Relaxed structures: amorphous SiO2/HfO2 with an oxide layer of 75% Cs and 25% Ca

Each slab has the added oxide between SiO2 below and HfO2 above. Learned potentials melted, quenched and relaxed it. DFT then relaxed only its middle, for up to 12 steps.

A slab (Ca2Cs6Hf24O101Si24), relaxed in r2SCAN:
157
Lattice="10.5 0 0 0 10.5 0 0 0 30" pbc="T T F"
O 8.751 1.072 5.183
O 0.899 1.515 5.299
O 9.747 3.645 5.39
O 7.981 8.925 5.46
O 6.188 0.344 5.66
O 3.649 1.097 5.714
O 9.071 6.394 5.667
Si 9.928 2.061 5.77
Si 7.746 10.481 5.9
O 7.373 4.471 6.039
Si 8.949 4.845 6.172
Si 2.13 1.106 6.298
Si 8.864 7.868 6.342
O 10.311 8.581 6.421
Si 5.07 1.144 6.513
O 5.533 2.681 6.679
O 1.906 10.106 6.874
Si 6.373 3.944 7.189
O 9.815 1.931 7.399
O 2.064 2.247 7.431
O 8.029 0.079 7.506
O 5.334 5.141 7.53
Si 0.784 9.171 7.558
O 9.45 4.824 7.729
O 8.181 7.773 7.827
O 4.922 0.519 8.013
O 1.421 7.861 8.243
Si 9.256 0.728 8.338
O 7.304 3.575 8.483
O 10.433 10.126 8.57
O 3.167 4.187 8.68
Si 4.35 5.271 8.799
Si 2.384 2.801 8.895
O 3.718 6.763 8.878
Si 8.483 4.539 9.005
Si 2.77 8.024 9.221
O 3.501 9.462 9.272
Si 7.742 7.502 9.389
Si 4.304 0.369 9.492
O 8.133 5.952 9.618
O 3.33 1.684 9.671
O 9.09 1.342 9.793
O 1.012 2.835 9.8
O 6.202 7.561 9.891
O 9.192 3.821 10.234
O 5.149 5.151 10.197
O 8.701 8.418 10.328
Si 10.046 2.479 10.449
O 5.441 0.301 10.668
O 2.132 7.962 10.694
Cs 0.521 5.777 10.843
Si 5.657 6.477 11.107
O 4.253 7.029 11.799
Si 8.701 8.862 11.909
O 10.036 2.238 12.03
Si 6.287 0.191 12.098
Si 2.929 7.893 12.119
O 6.736 6.164 12.171
O 7.135 9.28 12.229
O 9.544 10.225 12.184
O 7.46 1.341 12.282
O 3.296 9.348 12.627
O 9.561 7.745 12.711
Si 9.028 1.15 12.801
O 1.814 7.158 13.034
O 5.245 0.382 13.314
Cs 8.07 4.505 13.807
Si 0.289 7.313 13.787
Si 3.736 10.402 13.815
O 2.644 1.043 13.927
O 9.286 1.324 14.348
Cs 2.647 4.203 14.324
O 10.465 5.881 14.32
O 0.574 8.583 14.765
Ca 0.785 0.353 14.912
O 3.882 9.562 15.211
O 2.662 6.372 16.224
Hf 1.98 8.193 16.309
Cs 5.884 7.047 16.546
Cs 7.135 1.827 16.796
O 4.134 1.843 16.894
O 1.717 10.249 16.916
Hf 4.127 10.325 17.198
O 2.535 3.961 17.351
Cs 0.047 2.667 17.497
O 5.198 4.215 17.524
Si 3.919 3.215 17.721
O 3.401 8.541 17.734
O 5.917 9.798 17.731
O 0.982 7.642 17.88
Hf 2.081 5.849 18.15
Hf 1.797 9.673 19.015
O 0.557 4.988 19.06
O 6.754 6.141 19.187
O 3.85 0.073 19.293
O 1.662 1.252 19.272
O 7.288 0.903 19.434
O 4.003 3.008 19.369
O 3.632 5.972 19.376
Hf 5.44 4.736 19.572
Hf 6.065 9.845 19.799
O 10.497 9.904 19.784
O 6.733 3.515 20.236
O 7.683 8.653 20.231
O 2.121 8.218 20.4
O 9.48 2.828 20.553
Hf 3.262 1.582 20.665
O 5.186 8.203 20.763
Hf 0.196 1.157 20.866
Hf 0.311 4.391 20.94
Hf 7.1 6.953 20.941
Hf 7.421 1.911 21.066
O 1.613 2.869 21.137
Hf 3.539 7.078 21.111
Ca 10.345 8.061 21.133
O 5.456 0.809 21.33
O 5.321 5.72 21.442
O 8.958 5.995 21.403
O 1.955 0.279 21.538
O 1.81 5.753 21.519
O 8.889 0.538 21.584
O 0.135 4.139 23.112
O 3.626 4.131 23.109
O 7.128 4.133 23.107
O 0.127 9.388 23.107
O 3.628 9.383 23.105
O 7.132 9.382 23.105
O 0.13 1.416 23.298
O 3.629 1.409 23.301
O 7.131 1.409 23.301
O 0.131 6.664 23.301
O 3.63 6.658 23.303
O 7.131 6.659 23.302
Hf 1.877 0.298 23.587
Hf 5.379 0.296 23.588
Hf 8.882 0.296 23.59
Hf 1.879 5.546 23.596
Hf 5.38 5.545 23.592
Hf 8.882 5.547 23.591
Hf 0.131 2.882 24.693
Hf 3.629 2.88 24.692
Hf 7.13 2.88 24.69
Hf 0.131 8.134 24.691
Hf 3.631 8.132 24.689
Hf 7.132 8.132 24.69
O 1.878 1.732 25.116
O 5.38 1.732 25.115
O 8.882 1.733 25.118
O 1.88 4.175 25.072
O 5.378 4.173 25.065
O 8.877 4.174 25.062
O 1.88 6.986 25.119
O 5.381 6.983 25.116
O 8.882 6.983 25.118
O 1.878 9.426 25.059
O 5.38 9.424 25.061
O 8.878 9.425 25.065

A slab (Ca2Cs6Hf24O101Si24), relaxed in r2SCAN:
157
Lattice="10.5 0 0 0 10.5 0 0 0 31" pbc="T T F"
O 8.5 3.417 5.403
O 6.526 1.433 5.921
Si 7.221 2.867 6.322
O 3.839 0.305 6.491
O 5.876 3.805 6.535
Si 9.366 3.855 6.792
Si 5.399 0.698 6.887
O 9.153 5.465 6.944
O 0.466 3.497 7.012
O 6.089 9.77 7.155
O 1.533 9.385 7.342
Si 2.679 0.043 7.638
O 3.312 3.668 7.635
O 8.234 2.994 7.674
O 7.688 7.738 7.733
Si 4.943 3.433 7.846
O 1.906 1.447 7.87
Si 1.785 3.06 7.937
O 5.182 1.82 8.078
Si 8.811 6.591 8.065
O 10.291 7.312 8.258
Si 6.584 8.789 8.322
Si 1.046 8.331 8.521
O 5.242 8.067 8.945
O 5.672 4.279 9.025
O 2.461 7.602 8.964
O 3.459 9.999 8.984
O 8.081 5.749 9.263
O 1.367 3.552 9.433
O 7.314 9.8 9.371
Si 3.756 8.474 9.516
O 0.505 9.265 9.735
Si 6.842 4.907 9.956
Si 1.757 3.967 10.925
O 6.044 5.942 10.946
O 7.334 3.753 11.039
Si 7.485 9.89 10.971
O 3.366 3.895 11.106
O 10.023 7.343 11.134
O 3.923 8.371 11.127
Si 10.377 8.92 11.196
O 1.394 5.484 11.371
O 9.024 9.771 11.388
O 6.636 8.618 11.532
O 6.931 0.698 11.715
O 9.509 4.803 11.651
O 1.095 2.846 11.91
O 4.774 1.997 12.036
Si 10.481 6.05 12
Si 5.144 8.571 12.185
Si 8.245 4.128 12.347
Si 4.09 3.369 12.447
Si 5.947 5.804 12.547
O 0.792 9.249 12.464
Si 5.75 0.961 12.829
O 4.997 4.58 13.032
O 4.977 9.976 12.953
O 5.303 7.2 13.111
O 7.416 5.367 13.16
Si 1.529 2.436 13.413
O 8.652 2.97 13.402
O 0.002 6.357 13.538
O 1.674 0.873 13.627
O 3.001 3.128 13.65
Si 1.333 9.78 13.915
O 6.136 1.481 14.252
Cs 2.65 6.174 14.342
O 0.549 3.108 14.509
O 2.555 8.987 14.465
Cs 7.581 9.417 14.636
Si 9.448 2.924 14.872
O 0.121 9.863 15.05
Ca 9.086 6.222 15.193
O 9.382 1.523 15.72
O 8.937 4.112 15.777
Cs 3.85 0.734 15.902
Si 10.155 0.207 16.379
Cs 6.218 3.596 16.613
O 0.081 6.961 16.648
O 5.478 9.125 16.602
O 7.779 7.295 16.813
Cs 2.643 8.026 17.24
O 9.052 9.87 17.222
O 0.89 0.535 17.408
Cs 0.799 4.171 17.833
O 5.084 6.346 17.875
Hf 9.427 7.784 17.922
Hf 6.201 8.007 17.88
O 9.501 6.109 19.174
O 3.316 4.063 19.344
O 10.459 8.999 19.347
O 5.956 1.642 19.44
O 7.845 8.09 19.388
Hf 1.094 0.239 19.462
Ca 8.004 0.399 19.466
O 5.869 9.514 19.453
O 6.517 4.391 19.61
Hf 4.616 5.532 19.646
O 2.861 9.595 19.577
O 10.181 1.625 19.842
O 2.615 1.546 19.925
Hf 4.451 0.416 20.115
O 3.326 6.904 20.133
Hf 7.859 5.896 20.216
O 5.982 6.761 20.587
Hf 6.268 2.926 21.042
Hf 2.97 3.186 21.087
Hf 2.605 8.32 21.203
Hf 9.884 8.274 21.219
Hf 6.579 8.542 21.169
O 7.962 1.907 21.252
Hf 9.697 2.915 21.314
O 1.066 3.811 21.467
O 8.355 4.426 21.542
O 0.991 7.213 21.472
O 4.578 1.831 21.561
O 4.631 4.43 21.596
O 8.211 9.73 21.571
O 1.031 9.861 21.561
O 8.271 7.127 21.723
O 4.63 9.52 21.652
O 2.888 3.271 23.294
O 6.385 3.274 23.297
O 9.891 3.278 23.293
O 2.89 8.522 23.285
O 6.389 8.526 23.29
O 9.889 8.528 23.294
O 2.891 0.549 23.488
O 6.391 0.554 23.483
O 9.891 0.554 23.48
O 2.889 5.796 23.481
O 6.391 5.801 23.484
O 9.888 5.805 23.491
Hf 1.136 4.686 23.776
Hf 4.639 4.682 23.775
Hf 8.14 4.688 23.778
Hf 1.14 9.936 23.772
Hf 4.641 9.936 23.772
Hf 8.141 9.937 23.772
Hf 2.89 2.02 24.878
Hf 6.391 2.019 24.878
Hf 9.891 2.021 24.874
Hf 2.891 7.27 24.869
Hf 6.391 7.272 24.873
Hf 9.89 7.275 24.878
O 8.142 3.313 25.248
O 1.142 8.565 25.244
O 4.639 8.565 25.243
O 8.139 8.567 25.246
O 1.139 0.871 25.301
O 4.643 0.873 25.299
O 8.141 0.872 25.3
O 1.136 3.313 25.25
O 4.635 3.315 25.254
O 1.142 6.124 25.302
O 4.64 6.123 25.296
O 8.138 6.125 25.307

A slab (Ca2Cs6Hf24O101Si24), relaxed in r2SCAN:
157
Lattice="10.5 0 0 0 10.5 0 0 0 30" pbc="T T F"
O 1.021 2.878 5.306
O 8.848 3.365 5.285
O 9.662 0.844 5.436
O 8.934 8.699 5.433
O 3.728 3.622 5.471
O 1.872 5.429 5.492
O 8.555 5.945 5.515
O 5.6 1.878 5.774
Si 10.038 2.383 5.825
O 6.349 4.383 5.767
Si 2.183 3.877 5.901
Si 7.954 4.515 6.032
O 3.03 7.819 6.12
Si 5.149 3.364 6.219
Si 9.135 7.288 6.234
Si 8.817 10.15 6.168
O 4.617 9.996 6.288
O 7.244 10.468 6.284
Si 1.817 6.752 6.448
O 0.26 7.228 6.412
Si 5.798 0.552 6.664
Si 4.233 8.568 6.954
O 5.679 7.827 7.15
O 10.024 2.492 7.453
O 2.139 3.711 7.522
O 8.171 4.303 7.647
O 8.223 7.359 7.593
O 9.385 9.998 7.669
O 4.959 3.397 7.847
O 2.187 6.271 7.959
O 5.723 0.973 8.246
Si 6.803 7.678 8.319
Si 9.48 3.697 8.395
O 0.044 4.913 8.498
O 3.749 8.803 8.469
O 1.15 9.013 8.466
Si 1.66 4.864 8.554
Si 5.369 2.361 9.022
Si 10.202 9.527 8.95
O 6.795 9.039 9.194
O 6.361 6.459 9.302
Si 2.443 8.869 9.393
O 6.598 2.982 9.914
O 9.354 3.124 9.891
O 9.467 8.452 9.851
O 10.39 0.28 9.996
O 4.181 2.184 10.132
O 2.172 4.58 10.05
O 2.25 7.556 10.346
O 2.825 10.056 10.439
Si 6.885 9.301 10.785
Si 6.085 6.513 10.886
O 4.515 6.509 11.232
O 5.431 9.914 11.246
O 8.004 10.325 11.316
Si 6.744 3.558 11.426
Si 9.642 2.944 11.466
O 6.654 5.166 11.548
O 6.855 7.805 11.513
Si 9.699 10.444 11.458
Si 1.904 4.448 11.634
Si 3.099 7.149 11.645
Si 3.872 9.939 11.666
Si 4.093 2.305 11.754
O 0.36 3.981 11.917
Cs 9.682 6.857 11.968
O 9.931 1.508 12.078
O 8.187 3.325 12.131
O 2.935 3.347 12.219
O 5.54 2.863 12.289
O 2.235 5.914 12.329
O 3.726 0.874 12.442
O 3.446 8.541 12.466
O 10.263 9.499 12.576
Cs 7.071 0.606 14.328
Cs 1.42 0.544 14.587
Cs 8.05 4.306 15.254
Cs 3.835 4.926 15.529
O 4.222 10.339 15.522
Cs 9.557 8.084 15.826
O 5.755 2.66 16.114
O 6.642 6.5 16.338
Ca 5.154 8.394 16.403
O 2.674 2.503 16.53
O 1.396 6.239 16.539
O 6.932 9.569 16.614
Hf 4.396 1.371 16.664
O 0.621 0.939 18.225
O 5.64 0.887 18.234
O 8.358 4.733 18.153
Hf 7.082 6.381 18.218
O 8.33 0.974 18.342
Hf 1.787 6.542 18.328
O 3.11 8.246 18.282
O 0.542 8.282 18.337
O 3.155 0.903 18.434
Hf 1.911 2.623 18.426
Ca 6.902 2.86 18.389
O 8.366 8.063 18.371
O 2.693 4.576 18.475
O 5.775 7.958 18.602
Hf 7.068 9.842 18.561
O 5.589 5.182 18.821
Hf 1.679 9.845 18.87
O 0.171 3.107 19.36
O 0.247 6.149 19.654
Hf 9.605 1.157 19.799
Hf 4.145 4.476 19.928
Hf 9.392 4.609 19.883
Hf 9.629 8.076 19.896
Hf 4.511 1.063 19.991
O 5.383 2.839 20.022
Hf 4.34 8.226 19.951
O 5.59 9.86 20.215
O 2.879 2.701 20.309
O 3.307 6.407 20.336
O 8.325 9.797 20.341
O 0.303 9.894 20.274
O 8.343 2.826 20.386
O 8.222 6.356 20.372
O 3.026 9.798 20.427
O 4.19 1.081 22.049
O 9.437 1.078 22.03
O 4.188 4.58 22.048
O 9.438 4.573 22.033
O 4.19 8.075 22.048
O 9.438 8.079 22.031
O 1.662 1.077 22.236
O 6.909 1.074 22.233
O 1.663 4.574 22.239
O 6.909 4.576 22.227
O 1.664 8.079 22.238
O 6.91 8.074 22.224
Hf 2.78 2.825 22.535
Hf 8.027 2.826 22.511
Hf 2.781 6.327 22.532
Hf 8.028 6.325 22.511
Hf 2.778 9.828 22.531
Hf 8.026 9.825 22.51
Hf 0.185 1.075 23.619
Hf 5.445 1.073 23.631
Hf 0.19 4.572 23.621
Hf 5.445 4.575 23.628
Hf 0.189 8.076 23.619
Hf 5.447 8.072 23.626
O 4.151 2.829 24.008
O 6.593 2.826 24.044
O 9.395 2.824 23.986
O 1.336 6.325 24.048
O 4.149 6.326 24.008
O 6.594 6.325 24.042
O 9.396 6.326 23.986
O 4.149 9.828 24.003
O 6.593 9.819 24.044
O 9.393 9.831 23.985
O 1.337 2.822 24.056
O 1.335 9.825 24.052

A slab (Ca2Cs6Hf24O101Si24), relaxed in r2SCAN:
157
Lattice="10.5 0 0 0 10.5 0 0 0 30" pbc="T T F"
O 0.058 4.29 5.213
O 0.013 8.662 5.205
O 9.067 2.102 5.321
O 8.322 10.027 5.284
O 1.52 6.485 5.455
O 8.272 7.332 5.479
O 2.578 8.879 5.545
O 6.614 1.457 5.602
O 2.605 4.09 5.578
O 8.034 4.657 5.675
Si 9.26 3.594 5.882
Si 1.286 8.006 5.933
Si 9.034 8.709 5.854
Si 8.101 0.973 5.957
Si 1.323 4.971 5.952
O 4.821 10.1 5.968
O 4.25 2.17 6.062
O 4.728 7.453 6.099
O 4.949 4.838 6.4
Si 3.943 8.838 6.395
Si 5.319 1.043 6.458
Si 3.852 3.66 6.49
Si 8.076 6.075 6.482
Si 5.199 6.271 7.105
O 6.773 6.34 7.366
O 9.481 3.463 7.499
O 1.049 8.034 7.546
O 9.126 8.83 7.479
O 8.233 0.871 7.58
O 1.112 4.947 7.58
O 9.29 6.03 7.563
O 5.707 0.946 8.048
O 3.565 8.89 7.974
O 3.523 3.583 8.05
Si 10.117 4.784 8.203
Si 10.39 8.672 8.481
O 4.507 6.543 8.552
Si 7.152 0.854 8.799
O 1.491 1.993 8.827
O 0.149 10.207 9.018
Si 4.074 7.978 9.227
Si 2.849 2.771 9.29
O 7.553 9.897 9.376
Si 0.756 0.943 9.826
O 10.151 4.598 9.777
O 10.109 7.795 9.827
O 5.374 8.703 9.789
O 7.281 1.966 9.925
O 3.766 1.735 10.137
O 2.136 3.816 10.351
Si 6.783 8.988 10.425
O 3.193 7.734 10.547
O 7.577 7.575 10.567
O 10.356 2.116 10.653
Si 0.56 3.643 10.727
Cs 6.133 4.799 10.702
O 1.695 0.394 10.989
Si 9.123 7.558 11.108
Si 3.183 0.908 11.519
O 9.313 6.138 11.79
O 6.83 9.832 11.811
O 3.843 9.952 11.831
Ca 8.279 1.864 11.871
Si 3.487 8.371 12.096
O 0.432 4.18 12.233
O 9.183 8.732 12.236
O 3.188 1.907 12.719
O 4.908 7.768 12.731
O 8.374 3.882 12.865
Si 9.56 4.951 12.898
O 2.281 7.862 12.989
Si 7.919 9.504 13.003
Ca 1.912 5.706 13.502
O 8.458 0.377 13.582
O 7.157 8.493 14.021
O 10.196 5.544 14.223
Si 5.543 8.093 14.239
Cs 0.949 1.842 14.519
Cs 4.991 2.476 14.727
O 4.776 9.332 14.938
O 3.272 4.915 14.955
Cs 0.23 8.449 15.14
O 5.518 6.81 15.205
Cs 8.522 4.225 16.269
Hf 4.014 5.984 16.381
O 2.089 10.479 16.428
Cs 7.639 0.034 16.609
O 2.814 7.513 16.825
Hf 3.873 9.674 16.762
O 4.774 0.912 17.178
O 0.905 2.358 17.325
O 5.478 5.719 17.828
O 3.246 4.757 17.877
O 5.355 8.682 17.888
O 0.371 8.987 18.077
Hf 1.368 0.571 18.262
O 0.76 5.758 18.346
O 8.337 6.063 18.336
O 7.002 2.198 18.433
Hf 6.75 7.275 18.382
Hf 1.608 3.777 18.526
Hf 1.639 7.539 18.631
O 3.018 9.485 18.689
O 9.658 0.734 18.766
O 8.037 8.761 18.878
Hf 5.008 1.805 18.987
O 2.835 1.911 19.019
O 10.1 3.73 19.243
Hf 8.623 2.352 19.525
Hf 4.323 5.34 19.66
Hf 9.687 9.341 19.785
Hf 9.47 5.601 19.854
Hf 4.545 8.888 19.94
O 5.188 3.594 20.014
O 5.709 7.096 20.002
O 5.519 0.246 20.079
O 3.065 7.116 20.066
O 0.157 7.457 20.24
O 1.016 10.334 20.231
O 2.439 4.344 20.336
O 7.894 4.055 20.528
O 8.31 1.351 21.213
O 0.368 2.028 21.473
O 3.393 9.57 21.473
O 0.151 5.231 21.615
O 8.379 6.282 21.639
O 8.551 9.113 21.695
O 4.962 5.496 21.755
O 5.866 8.87 21.837
Hf 1.755 0.32 22.036
Hf 1.469 3.665 22.001
Hf 6.454 3.978 22.022
Hf 6.896 0.216 22.104
O 5.759 2.056 22.177
Hf 1.361 6.927 22.258
O 0.903 8.896 22.373
O 2.782 2.216 22.528
Hf 7.033 7.399 22.784
Hf 9.453 1.901 22.947
O 2.397 5.122 23.007
O 8.087 3.396 23.068
Hf 9.242 5.209 23.164
Hf 4.241 9.036 23.239
Hf 9.626 9.18 23.405
O 6.964 5.472 23.47
O 2.945 7.449 23.465
O 8.275 0.357 23.612
O 0.274 0.451 23.557
Hf 4.368 1.806 23.61
O 0.049 3.589 23.589
Hf 4.252 5.709 23.57
O 10.325 6.869 23.65
O 5.559 0.117 23.73
O 3.046 0.098 23.769
O 5.33 7.422 24.003
O 4.699 3.756 24.084
O 8.092 8.157 24.177

A slab (Ca2Cs6Hf24O101Si24), relaxed in r2SCAN:
157
Lattice="10.5 0 0 0 10.5 0 0 0 30" pbc="T T F"
O 4.976 3.59 5.276
O 7.311 4.863 5.328
O 5.118 6.359 5.336
O 6.064 8.851 5.388
O 5.819 0.955 5.477
O 8.28 0.032 5.609
O 8.697 2.614 5.582
O 0.345 1.408 5.655
O 3.318 1.573 5.754
Si 5.746 4.946 5.792
Si 4.845 2.131 6.028
O 3.46 8.271 5.991
Si 6.719 10.214 6.013
Si 8.514 4.124 6.14
O 9.864 5.05 6.085
Si 5.002 7.804 6.066
Si 9.296 1.217 6.158
Si 1.825 1.175 6.332
O 1.703 10.051 6.338
O 1.164 7.209 6.543
Si 2.095 8.552 6.818
Si 0.31 5.913 7.117
O 5.679 4.941 7.425
O 5.481 2.404 7.538
O 1.847 2.175 7.62
O 7.958 3.794 7.636
O 5.318 7.782 7.666
O 6.62 9.999 7.65
O 9.252 0.925 7.788
O 1.253 4.799 7.85
Si 6.4 3.652 8.109
O 9.771 6.56 8.143
O 2.117 8.838 8.416
Si 1.799 3.466 8.599
Si 5.643 9.071 8.599
O 8.858 8.914 8.817
O 4.357 10.012 8.917
Si 8.976 0.021 9.09
O 3.151 3.904 9.404
Si 9.414 7.496 9.383
Si 2.875 9.751 9.504
O 6.563 3.647 9.679
O 0.772 2.818 9.755
O 10.307 0.251 9.947
O 2.314 0.697 9.943
O 7.725 0.536 10.012
O 6.071 8.486 10.054
O 8.285 6.651 10.178
Si 0.891 1.345 10.432
O 0.139 7.739 10.425
O 3.405 6.168 10.777
O 2.842 8.863 10.826
Si 3.358 4.508 10.961
Si 6.416 3.751 11.262
O 4.896 4.16 11.529
Si 7.383 0.753 11.588
Si 3.142 7.5 11.624
Si 5.981 8.519 11.685
O 6.72 2.235 11.832
Si 8.101 6.359 11.753
O 7.467 4.854 11.921
O 0.727 1.232 12.049
O 2.333 3.956 11.984
Si 0.231 7.731 12.056
O 6.304 10.089 12.067
O 7.087 7.505 12.305
O 4.566 7.98 12.336
O 8.692 0.647 12.496
O 9.556 6.627 12.501
O 1.76 7.305 12.513
O 10.425 9.189 12.658
Cs 3.686 1.355 12.892
Si 10.22 0.296 13.005
O 10.462 0.653 14.509
Cs 1.105 3.714 14.486
Cs 6.955 2.168 15.078
O 3.859 2.738 15.204
Cs 4.632 5.653 15.665
Cs 8.783 6.242 16.029
Cs 4.071 9.236 16.519
Ca 10.249 0.592 16.777
O 6.748 4.339 16.769
O 6.607 7.787 16.784
O 8.142 0.308 17.019
Hf 3.599 2.402 17.051
O 5.258 1.119 17.199
O 2.058 1.073 17.315
O 2.223 3.982 17.272
Hf 6.884 0.739 18.359
O 4.748 3.212 18.619
O 10.437 2.478 18.738
Hf 6.593 4.342 18.668
O 10.485 5.892 18.651
O 7.876 5.963 18.689
O 5.261 6.08 18.713
Hf 6.657 7.594 18.652
O 7.577 2.578 18.823
O 0.328 9.785 18.779
O 5.899 9.519 18.929
Hf 1.227 4.292 18.974
Ca 1.374 7.633 19.123
Hf 1.432 1.025 19.299
O 3.411 8.129 19.644
O 2.448 5.645 19.769
O 3.226 0.479 19.903
O 2.315 2.805 19.941
O 8.311 8.077 19.858
O 8.25 0.576 20.084
Hf 9.066 2.578 20.322
Hf 9.223 6.006 20.269
Hf 4.229 2.514 20.422
Hf 4.193 6.225 20.385
Hf 4.567 9.564 20.421
Hf 9.511 9.558 20.396
O 8.039 4.326 20.511
O 0.041 4.296 20.801
O 0.195 0.867 20.921
O 5.497 0.957 20.863
O 5.147 4.348 20.868
O 0.125 7.775 20.905
O 5.56 7.759 20.922
O 4.195 2.585 22.525
O 9.446 2.581 22.524
O 4.197 6.078 22.52
O 9.445 6.083 22.52
O 4.195 9.594 22.517
O 9.443 9.593 22.516
O 1.47 2.583 22.723
O 6.721 2.58 22.714
O 1.467 6.08 22.717
O 6.719 6.076 22.721
O 1.468 9.585 22.713
O 6.717 9.579 22.717
Hf 0.352 0.833 23.008
Hf 5.602 0.83 23.006
Hf 0.354 4.33 23.012
Hf 5.602 4.327 23.011
Hf 0.355 7.833 23.004
Hf 5.608 7.828 23.007
Hf 2.938 2.582 24.111
Hf 8.185 2.578 24.106
Hf 2.94 6.08 24.102
Hf 8.19 6.077 24.105
Hf 2.939 9.585 24.101
Hf 8.19 9.582 24.102
O 1.786 0.83 24.535
O 4.228 0.833 24.479
O 7.035 0.83 24.532
O 9.477 0.83 24.481
O 1.789 4.334 24.538
O 4.23 4.332 24.483
O 7.038 4.326 24.536
O 9.477 4.332 24.48
O 1.793 7.833 24.526
O 4.232 7.834 24.473
O 7.043 7.828 24.532
O 9.482 7.834 24.473

A slab (Ca2Cs6Hf24O101Si24), relaxed in r2SCAN:
157
Lattice="10.5 0 0 0 10.5 0 0 0 31" pbc="T T F"
O 4.485 0.013 5.261
O 4.401 7.62 5.323
O 4.502 2.638 5.807
O 2.312 8.982 5.901
Si 3.951 9.093 5.86
O 3.802 5.15 6.003
Si 5.057 1.201 6.258
O 6.688 1.162 6.423
O 2.048 3.235 6.635
Si 4.222 6.594 6.604
Si 3.596 3.694 6.651
O 0.42 6.954 7.038
Si 1.615 8.083 7.11
O 8.996 0.065 7.31
O 10.227 4.294 7.26
O 5.656 6.439 7.346
O 4.698 9.013 7.323
O 8.428 6.353 7.536
O 2.917 7.122 7.519
Si 7.608 0.792 7.739
Si 0.862 3.185 7.735
O 4.47 0.941 7.775
Si 9.959 5.845 7.777
O 0.477 1.61 7.918
O 0.916 9.347 7.911
Si 10.395 0.1 8.172
O 4.059 3.789 8.199
Si 6.963 6.134 8.239
O 6.933 4.547 8.529
Si 5.059 10.08 8.471
O 8.03 2.126 8.61
O 6.671 10.283 8.638
O 1.39 3.783 9.162
Si 7.038 3.189 9.414
O 9.985 5.665 9.439
Si 4.056 2.999 9.645
O 9.858 0.097 9.684
O 3.019 1.738 9.737
O 5.609 2.509 9.722
O 7.497 6.903 9.671
O 4.641 9.914 10.019
Si 0.572 4.621 10.255
O 10.15 7.966 10.294
O 1.801 9.726 10.429
Si 8.958 6.85 10.482
Si 2.327 0.757 10.842
O 7.615 3.645 10.857
O 3.778 4.015 10.867
O 1.621 5.547 10.97
Si 10.079 0.595 11.207
O 10.144 3.78 11.22
O 0.949 1.471 11.307
Si 0.753 8.743 11.267
O 8.834 1.493 11.595
Si 4.646 10.043 11.708
Si 8.783 3.08 11.804
Si 2.854 4.877 11.916
O 8.941 6.259 11.915
O 3.395 0.569 12.018
O 4.218 8.556 12.103
O 10.284 9.766 12.111
O 1.602 7.821 12.256
O 3.689 6.165 12.388
O 5.873 0.103 12.544
Si 3.149 7.643 12.922
O 2.075 4.143 13.06
Ca 0.038 5.22 13.319
O 8.822 3.425 13.363
Cs 6.447 6.594 13.723
O 7.586 1.255 14.094
Si 6.27 0.234 14.238
O 3.125 7.834 14.456
Si 8.477 2.423 14.716
O 6.644 9.276 14.728
O 5.242 1.087 15.143
Cs 2.576 2.469 15.284
O 9.976 5.446 15.281
O 9.809 1.815 15.378
Cs 9.381 8.539 15.532
O 7.724 3.474 15.718
Cs 2.094 6.201 16.514
Hf 9.11 4.649 16.823
Cs 3.522 9.722 16.799
Ca 5.942 2.446 16.931
O 4.409 4.211 16.962
O 0.218 3.542 17.336
Hf 10.091 1.459 17.445
Cs 6.04 7.285 17.447
O 8.69 6.405 17.512
O 10.475 10.066 17.595
O 8.259 1.835 18.048
O 3.772 1.957 18.54
Hf 4.012 3.873 18.811
O 0.949 1.729 18.933
O 0.635 7.282 18.899
O 9.045 4.412 19.027
O 2.167 4.84 18.966
O 6.061 3.751 19.127
O 8.679 8.497 19.29
O 2.294 9.884 19.284
O 3.698 7.402 19.367
O 5.906 9.402 19.427
Hf 0.509 3.715 19.473
Hf 0.373 9.206 19.483
Hf 9.099 6.545 19.571
Hf 7.807 2.767 19.895
O 7.145 6.231 19.968
Hf 2.725 1.104 20.148
Hf 2.204 6.553 20.362
Hf 7.523 9.622 20.612
O 7.038 1.117 20.666
O 0.255 5.428 20.741
Hf 4.631 8.596 20.74
O 9.643 2.595 20.755
O 3.955 4.947 20.792
O 1.761 3.046 20.999
Hf 5.974 5.14 21.031
O 9.598 9.977 21.002
O 1.125 8.127 21.181
O 4.207 2.259 21.403
O 3.914 10.248 21.536
O 1.483 0.52 21.642
O 6.937 3.552 21.552
O 6.459 8.291 21.739
O 9.172 7.178 21.826
O 3.545 7.346 22.028
Hf 0.302 2.045 22.339
Hf 3.131 3.719 22.509
Hf 5.875 1.877 22.579
Hf 10.433 9.053 22.694
Hf 10.482 5.665 22.794
O 6.363 5.893 22.809
O 6.577 0.005 22.898
O 2.033 5.376 23.043
Hf 2.936 0.284 23.278
O 10.126 3.709 23.324
O 10.085 0.541 23.421
Hf 7.798 7.328 23.359
O 2.184 2.213 23.45
O 7.606 2.416 23.616
O 4.818 3.837 23.552
O 1.651 9.34 23.582
O 0.564 7.25 23.829
Hf 2.655 7.408 23.833
O 8.741 9.007 23.977
O 4.652 1.027 24.102
O 8.862 5.75 24.066
Hf 8.374 0.665 24.536
O 3.772 9.141 24.534
Hf 5.692 9.592 24.515
Hf 5.46 5.55 24.575
O 6.258 7.62 24.686
Hf 8.498 3.792 24.75
O 3.705 6.281 25.077
O 6.844 4.551 25.549
O 9.097 2.137 25.655
O 6.932 10.473 25.706
